Relaxed point defects in FeGeSi30 (P1)

Each is one defect in a periodic cell, named by the atoms that it adds and removes. Nearby atoms may have rearranged, and its site needn't be the most stable one. Unless it was free, the lattice is the bulk crystal's, which may come from another functional.

One interstitial Br atom (BrFe2Ge2Si60, charge -1), loosely relaxed in r2SCAN:
65
Lattice="5.1526 -2.0226 -8.5232 5.155 -8.7595 -0.0009 -12.0228 -8.759 -0.0014" pbc="T T T"
Fe 1.724 -10.801 -8.511
Si 2.563 -8.715 -8.506
Si 3.348 -12.282 -8.048
Si 6.032 -5.661 -7.976
Si 2.58 -14.514 -7.918
Si 8.648 -11.029 -7.94
Si -5.218 -12.176 -7.7
Si 6.881 -9.454 -7.649
Si 7.722 -7.256 -7.498
Si -1.717 -9.433 -7.408
Si -0.863 -7.252 -7.426
Ge 2.497 -4.509 -7.197
Si 0.067 -10.94 -7.005
Ge -0.879 -13.168 -6.849
Si -5.218 -8.208 -6.455
Si 0.829 -14.772 -6.38
Si 3.503 -8.131 -6.4
Si 4.308 -5.901 -6.415
Si 4.284 -11.805 -5.929
Si 5.256 -9.661 -5.905
Si -3.449 -9.613 -5.797
Si -4.301 -11.783 -5.629
Br 3.485 -2.511 -5.562
Si 0.861 -4.538 -5.381
Si -3.497 -15.533 -5.312
Si 0.017 -6.735 -5.343
Si -2.623 -13.352 -5.214
Si 1.71 -8.27 -4.877
Si 0.864 -10.466 -4.843
Si -1.684 -16.925 -4.74
Si 2.557 -12.022 -4.353
Si -3.459 -5.461 -4.281
Si -6.893 -14.105 -4.227
Si -5.899 -11.943 -3.934
Si -7.46 -10.187 -3.88
Si -5.189 -15.665 -3.693
Si -2.573 -9.095 -3.688
Si 5.974 -9.09 -3.701
Si -1.705 -6.911 -3.744
Si -0.892 -10.66 -3.256
Si 1.7 -3.99 -3.188
Si -1.707 -12.876 -3.124
Si -9.548 -10.518 -2.807
Si 2.472 -7.712 -2.772
Si 3.394 -5.547 -2.655
Si -6.003 -7.78 -2.575
Si -5.135 -5.624 -2.637
Si 3.385 -11.471 -2.24
Si 4.128 -9.214 -2.217
Si -4.238 -9.259 -2.006
Si -5.013 -11.509 -1.858
Si -0.924 -6.367 -1.617
Si -0.03 -4.165 -1.589
Si -4.348 -15.247 -1.522
Si -3.373 -13.092 -1.478
Si 0.758 -7.913 -1.189
Si -0.072 -10.13 -1.137
Si -7.745 -7.962 -0.994
Si 1.595 -11.771 -0.752
Si -8.63 -10.134 -0.712
Si -7.691 -13.933 -0.517
Si -6.879 -11.716 -0.466
Si -4.33 -5.181 -0.522
Fe 0.194 -0.294 -0.4
Si -6.144 -15.698 -0.014

One interstitial Br atom (BrFe2Ge2Si60, charge +1, atomic moments summing to 2.2 μB), loosely relaxed in r2SCAN:
65
Lattice="5.1526 -2.0226 -8.5232 5.155 -8.7595 -0.0009 -12.0228 -8.759 -0.0014" pbc="T T T"
Si -0.842 -17.353 -8.383
Si 2.553 -14.45 -8.075
Si 3.367 -12.235 -8.112
Si 5.993 -5.626 -8.011
Si -5.142 -12.198 -7.843
Si 6.972 -9.401 -7.604
Si -0.885 -7.194 -7.55
Si -1.73 -9.391 -7.49
Si 7.704 -7.176 -7.504
Si 0.062 -10.879 -7.061
Ge -0.869 -13.109 -6.981
Ge 2.637 -4.29 -6.991
Si 3.545 -2.057 -6.816
Fe -6.066 -10.311 -6.66
Si 3.439 -8.11 -6.505
Si 0.899 -14.617 -6.437
Si 4.296 -5.91 -6.442
Si 0.029 -16.762 -6.305
Si 5.201 -9.627 -6.093
Si 4.282 -11.783 -5.985
Si -3.407 -9.568 -5.816
Si -4.233 -11.778 -5.72
Si -0.047 -6.685 -5.441
Si 0.849 -4.51 -5.395
Si -3.481 -15.487 -5.341
Si -2.548 -13.331 -5.294
Si 1.641 -8.224 -4.992
Si 0.842 -10.433 -4.898
Si -1.726 -16.944 -4.74
Si -7.746 -10.382 -4.667
Si 2.523 -12.009 -4.437
Si 1.701 -14.176 -4.314
Si 5.134 -5.392 -4.301
Si -6.025 -11.953 -4.222
Si 6.019 -9.117 -3.994
Si -1.694 -6.877 -3.771
Si -5.199 -15.674 -3.736
Si -2.56 -9.063 -3.691
Si -0.861 -10.609 -3.264
Si -1.729 -12.797 -3.182
Si 1.703 -4.049 -3.237
Si 2.493 -1.84 -3.145
Si 4.022 -9.415 -2.869
Si 2.461 -7.709 -2.899
Si 0.002 -14.302 -2.693
Si 3.431 -5.575 -2.705
Si -6.005 -7.723 -2.611
Si 3.348 -11.554 -2.326
Si -5.173 -11.422 -2.106
Si -4.27 -9.228 -2.051
Si -4.362 -15.204 -1.572
Si -3.497 -12.995 -1.627
Si -0.837 -6.38 -1.639
Si -0.009 -4.16 -1.636
Si 0.894 -7.919 -1.176
Si -0.007 -10.091 -1.146
Si -7.762 -7.911 -1.07
Si -8.66 -10.08 -1.021
Br 4.902 -8.941 -0.851
Si -6.933 -11.653 -0.579
Si 1.725 -11.601 -0.621
Si -4.283 -5.046 -0.58
Si -7.735 -13.868 -0.538
Si -2.604 -6.653 -0.09
Fe -3.43 -8.744 -0.046

One interstitial Br atom (BrFe2Ge2Si60, charge +3), loosely relaxed in r2SCAN:
65
Lattice="5.1526 -2.0226 -8.5232 5.155 -8.7595 -0.0009 -12.0228 -8.759 -0.0014" pbc="T T T"
Fe -1.646 -19.485 -8.523
Br 2.964 -8.399 -8.44
Si 2.525 -14.349 -8
Si -5.149 -12.159 -8.027
Si 3.203 -12.088 -8.048
Si 6.111 -5.626 -7.981
Si -4.212 -15.922 -7.471
Si 6.973 -9.348 -7.455
Si -1.703 -9.345 -7.377
Si -0.928 -7.124 -7.377
Si 8.731 -10.858 -7.014
Ge -0.846 -13.126 -6.88
Ge 2.623 -4.314 -6.944
Si 0.059 -10.921 -6.747
Si 0.023 -16.824 -6.399
Si 0.903 -14.653 -6.351
Si 4.434 -5.754 -6.357
Si 3.697 -7.924 -6.087
Si -4.293 -11.724 -5.869
Si 4.267 -11.704 -5.932
Si -3.441 -9.563 -5.814
Si 5.281 -9.594 -5.822
Si -3.424 -15.45 -5.318
Si -2.632 -13.255 -5.3
Si 0.071 -6.616 -5.312
Si 0.865 -4.419 -5.335
Si -1.718 -16.989 -4.848
Si -7.696 -10.401 -4.828
Si 1.774 -8.156 -4.774
Si 0.98 -10.357 -4.711
Si 1.789 -14.061 -4.254
Si -5.987 -11.885 -4.264
Si -6.798 -14.08 -4.191
Si 2.671 -11.882 -4.242
Si -5.105 -15.633 -3.704
Si 6.066 -9.056 -3.663
Si -2.444 -9.033 -3.748
Si -1.663 -6.829 -3.724
Si -1.701 -12.715 -3.221
Si -0.781 -10.555 -3.185
Si -9.377 -10.536 -3.2
Si 1.767 -3.938 -3.21
Si -0.011 -14.273 -2.779
Si -5.934 -7.729 -2.749
Si 3.464 -5.482 -2.652
Si 2.672 -7.687 -2.633
Si -4.158 -9.299 -2.217
Si -5.091 -11.441 -2.125
Si 3.45 -11.398 -2.08
Si 4.372 -9.207 -2.011
Si -0.511 -6.301 -1.757
Si -4.212 -15.153 -1.59
Si -3.384 -12.954 -1.598
Si 0.09 -4.067 -1.579
Si -8.524 -10.053 -1.059
Si -7.615 -7.888 -1.063
Si -0.073 -10.058 -1.013
Si 0.963 -7.934 -1.034
Si -4.548 -5.008 -0.591
Si -7.651 -13.795 -0.536
Si -6.823 -11.583 -0.549
Si 1.68 -11.636 -0.534
Si -4.811 -7.857 -0.375
Si -5.96 -15.38 -0.01
Fe -4.181 -9.947 -0.027

One interstitial Br atom (BrFe2Ge2Si60, atomic moments summing to 1.3 μB), loosely relaxed in r2SCAN:
65
Lattice="5.1526 -2.0226 -8.5232 5.155 -8.7595 -0.0009 -12.0228 -8.759 -0.0014" pbc="T T T"
Si -0.862 -17.419 -8.369
Si 2.543 -14.458 -8.069
Si 3.356 -12.24 -8.116
Si 6 -5.59 -8.013
Si -5.142 -12.153 -7.809
Si 6.98 -9.394 -7.595
Si -0.886 -7.197 -7.554
Si -1.721 -9.399 -7.492
Si 7.699 -7.158 -7.507
Si 0.067 -10.895 -7.079
Ge -0.884 -13.118 -6.965
Ge 2.656 -4.256 -6.991
Si 3.592 -2.016 -6.825
Fe -6.096 -10.248 -6.649
Si 3.44 -8.098 -6.508
Si 0.879 -14.635 -6.435
Si 4.302 -5.896 -6.446
Si -5.11 -8.033 -6.303
Si 5.2 -9.618 -6.097
Si 4.28 -11.78 -5.992
Si -3.401 -9.584 -5.83
Si -4.236 -11.795 -5.729
Si -0.047 -6.675 -5.448
Si 0.858 -4.5 -5.403
Si -3.471 -15.498 -5.337
Si -2.56 -13.331 -5.262
Si 1.632 -8.223 -5.005
Si 0.837 -10.439 -4.909
Si -1.718 -16.971 -4.755
Si -7.753 -10.401 -4.658
Si 2.522 -12.013 -4.441
Si 1.702 -14.183 -4.318
Si 5.139 -5.395 -4.299
Si -6.035 -11.953 -4.231
Si 6.016 -9.119 -3.993
Si -1.69 -6.88 -3.772
Si -5.193 -15.679 -3.731
Si -2.557 -9.072 -3.699
Si -0.86 -10.616 -3.262
Si -1.714 -12.814 -3.164
Si 1.707 -4.042 -3.239
Si 2.497 -1.829 -3.132
Si 4.008 -9.412 -2.887
Si 2.447 -7.706 -2.914
Si 0.018 -14.315 -2.681
Si 3.431 -5.576 -2.703
Si -5.999 -7.735 -2.622
Si 3.343 -11.552 -2.331
Si -5.178 -11.431 -2.109
Si -4.268 -9.243 -2.057
Si -4.367 -15.216 -1.553
Si -3.502 -13.005 -1.624
Si -0.83 -6.371 -1.639
Si -0.005 -4.145 -1.638
Si 0.898 -7.915 -1.171
Si -0.01 -10.088 -1.144
Si -7.751 -7.918 -1.073
Si -8.672 -10.078 -0.997
Br 4.855 -8.918 -0.875
Si -6.941 -11.653 -0.576
Si 1.73 -11.59 -0.614
Si -4.27 -5.043 -0.571
Si -7.723 -13.879 -0.531
Fe -3.426 -8.738 -0.057
Si -2.598 -6.647 -0.092

One interstitial Br atom (BrFe2Ge2Si60, charge +2, atomic moments summing to 2.9 μB), loosely relaxed in r2SCAN:
65
Lattice="5.1526 -2.0226 -8.5232 5.155 -8.7595 -0.0009 -12.0228 -8.759 -0.0014" pbc="T T T"
Si -0.839 -17.354 -8.39
Si 2.554 -14.448 -8.081
Si 3.373 -12.236 -8.112
Si 5.987 -5.637 -8.015
Si -5.141 -12.213 -7.866
Si 6.954 -9.399 -7.605
Si -0.884 -7.189 -7.554
Si -1.715 -9.387 -7.498
Si 7.703 -7.181 -7.504
Si 0.072 -10.873 -7.063
Ge -0.879 -13.091 -6.991
Ge 2.633 -4.305 -6.988
Si 3.532 -2.07 -6.849
Si 0.885 -14.601 -6.457
Fe -6.08 -10.283 -6.531
Si 3.43 -8.111 -6.51
Si 4.297 -5.916 -6.439
Si -5.102 -8.012 -6.293
Si 5.189 -9.626 -6.088
Si 4.28 -11.785 -5.984
Si -3.364 -9.551 -5.807
Si -4.227 -11.75 -5.733
Si -0.043 -6.691 -5.443
Si 0.841 -4.516 -5.395
Si -3.483 -15.498 -5.343
Si -2.559 -13.342 -5.311
Si 1.643 -8.231 -4.989
Si 0.844 -10.438 -4.897
Si -1.715 -16.941 -4.726
Si -7.736 -10.377 -4.655
Si 2.521 -12.014 -4.442
Si 1.692 -14.184 -4.322
Si 5.136 -5.388 -4.303
Si -6.025 -11.949 -4.213
Si 6.007 -9.102 -3.99
Si -1.694 -6.87 -3.778
Si -5.196 -15.668 -3.732
Si -2.544 -9.056 -3.675
Si -0.858 -10.614 -3.266
Si -1.738 -12.795 -3.195
Si 1.701 -4.062 -3.243
Si 2.461 -1.847 -3.167
Si 4.018 -9.421 -2.856
Si 2.461 -7.71 -2.895
Si -0.001 -14.297 -2.701
Si 3.435 -5.578 -2.705
Si -5.989 -7.721 -2.603
Si 3.347 -11.565 -2.326
Si -5.162 -11.414 -2.1
Si -4.258 -9.225 -2.047
Si -4.35 -15.205 -1.569
Si -3.495 -12.995 -1.633
Si -0.841 -6.384 -1.643
Si -0.011 -4.167 -1.641
Si 0.888 -7.924 -1.179
Si -0.008 -10.096 -1.149
Si -7.752 -7.911 -1.073
Si -8.653 -10.076 -1.049
Br 4.874 -8.948 -0.811
Si -6.934 -11.653 -0.588
Si 1.726 -11.601 -0.622
Si -4.288 -5.04 -0.584
Si -7.737 -13.867 -0.539
Si -2.61 -6.648 -0.098
Fe -3.421 -8.743 -0.044
